Relaxed structures from a DFT study of C on Si's site next to Ge on Si's site in SiO2 (P3221)

They can include metastable forms, forms that only their symmetry keeps from distorting, and reference structures, such as a clean host or a free molecule. Many lattices were held, and may come from another functional. Learned potentials proposed many of the starting structures, and made any amorphous part.

A supercell with the defect (1 C, 1 Ge, 96 O and 46 Si atoms), relaxed in r2SCAN:
144
Lattice="-12.2981 4.2602 0 -2.4596 -12.7805 0 7.3788 4.2602 10.8321" pbc="T T T"
Si -8.557 -6.268 0.039
Si -6.069 -2.014 0.006
O -7.072 -6.101 0.644
O -2.15 -6.102 0.61
O -11.944 -5.848 0.604
O -9.513 -1.788 0.616
O -4.601 -1.758 0.621
O -11.984 2.495 0.634
O -7.097 2.584 0.617
O -4.654 -10.225 0.65
O -4.608 -6.939 1.001
O -2.203 -10.997 1.174
O -9.558 -6.699 1.232
O -11.968 -2.518 1.182
O -7.053 -2.494 1.195
O -2.146 -2.474 1.174
O -9.526 1.767 1.16
O -4.648 1.797 1.157
Si -3.666 -10.748 1.814
Si -6.012 -6.621 1.752
Si -1.144 -6.551 1.796
Si -11.034 -6.416 1.828
Si -8.528 -2.267 1.805
Si -3.613 -2.248 1.803
Si -10.987 1.997 1.806
Si -6.114 2.033 1.778
O -1.662 -7.933 2.449
O -11.603 -7.798 2.436
O -11.505 0.612 2.45
O -6.658 0.634 2.362
O -1.75 0.655 2.449
O -6.535 -7.977 2.467
O -9.047 -3.648 2.452
O -4.122 -3.63 2.456
O -5.882 -5.481 2.895
O -1.081 -5.416 2.949
O -3.581 -9.649 2.994
O -10.969 -5.316 3.022
O -8.489 -1.144 2.968
O -3.595 -1.127 2.963
O 1.378 -1.14 2.966
O -6.04 3.117 2.973
Si -7.536 -8.538 3.613
Si -2.616 -8.52 3.616
Si -5.054 -4.289 3.599
Si -0.163 -4.259 3.605
Si -7.528 0.004 3.568
Si -2.675 0.023 3.615
Si -10.006 4.281 3.612
Si -9.967 -4.213 3.656
O -3.545 -7.357 4.234
O -8.46 -7.348 4.185
O -1.122 -3.104 4.204
O -6.034 -3.181 4.26
O -8.442 1.138 4.252
O -3.63 1.139 4.278
O 1.333 1.117 4.304
O -10.779 -3.012 4.358
O -6.526 -0.621 4.672
O -9.025 3.647 4.739
O -1.688 -9.136 4.785
O -9.028 -4.871 4.792
O -4.137 -4.878 4.796
O 0.756 -4.828 4.812
O -1.731 -0.604 4.766
O -4.242 3.613 4.849
Si -8.521 -6.276 5.39
Si -3.612 -6.266 5.425
Si -6.057 -1.996 5.371
Si -1.185 -1.991 5.377
Si -8.56 2.252 5.414
Si 1.28 2.262 5.442
Si 1.355 -6.154 5.515
Si -3.717 2.22 5.478
O -7.057 -6.071 6.032
O -4.594 -1.784 6.019
O 0.276 -1.732 5.999
O -2.147 -6.038 6.055
O -2.254 2.466 6.111
O 2.746 2.494 6.07
O -7.144 2.456 6.159
O -9.547 -1.529 6.259
O 2.69 -2.523 6.525
O -7.073 5.982 6.536
O -4.607 -6.803 6.585
O 0.325 -6.72 6.629
O -2.146 -2.517 6.565
O -7.08 -2.37 6.564
O -4.715 1.666 6.634
O 0.26 1.794 6.602
Si -6.077 -6.575 7.213
Si -1.157 -6.527 7.236
Si -3.609 -2.29 7.199
Si 1.248 -2.247 7.18
Si -1.203 1.998 7.246
Si 3.79 2.021 7.209
Si -8.452 -2.056 7.339
Si -6.159 1.92 7.322
O -4.125 -3.692 7.814
O -1.677 -7.923 7.858
O 0.681 -3.599 7.851
O -6.689 0.497 7.945
O -1.679 0.598 7.886
O 3.272 0.665 7.909
O -4.173 4.83 7.856
O 3.312 -7.698 7.977
O 1.351 -1.106 8.316
O 3.927 3.203 8.3
O -6.021 -5.441 8.366
O -1.143 -5.409 8.405
O -3.544 -1.185 8.385
O -1.138 3.134 8.398
O -6.035 3.049 8.47
O 4.044 -5.27 8.595
Si 2.349 -8.448 9.033
Si -5.104 -4.259 8.971
Si -0.221 -4.243 9.029
Si -2.62 -0.03 9.039
Si 2.321 -0.027 9.015
C -7.483 0.068 9.011
Si -5.091 4.229 9.048
Si -0.168 4.261 9.025
O 3.969 -3.175 9.439
O -6.072 -3.06 9.471
O 1.35 -7.369 9.697
O -1.175 -3.134 9.707
O -3.565 1.121 9.663
O 1.391 1.087 9.719
O -6.015 5.395 9.675
O -1.072 5.44 9.657
O 3.256 -0.761 10.109
O -6.661 -0.285 10.095
O -4.216 -4.841 10.193
O 0.757 -4.848 10.166
O -1.675 -0.62 10.212
O -4.134 3.632 10.207
O 0.765 3.611 10.174
O 5.72 3.657 10.185
Si 3.823 -2.143 10.715
Ge -6.13 -1.852 10.719
Si 1.275 -6.223 10.83
Si -3.606 2.24 10.83
Si 6.23 2.27 10.829
Si -1.176 6.565 10.816
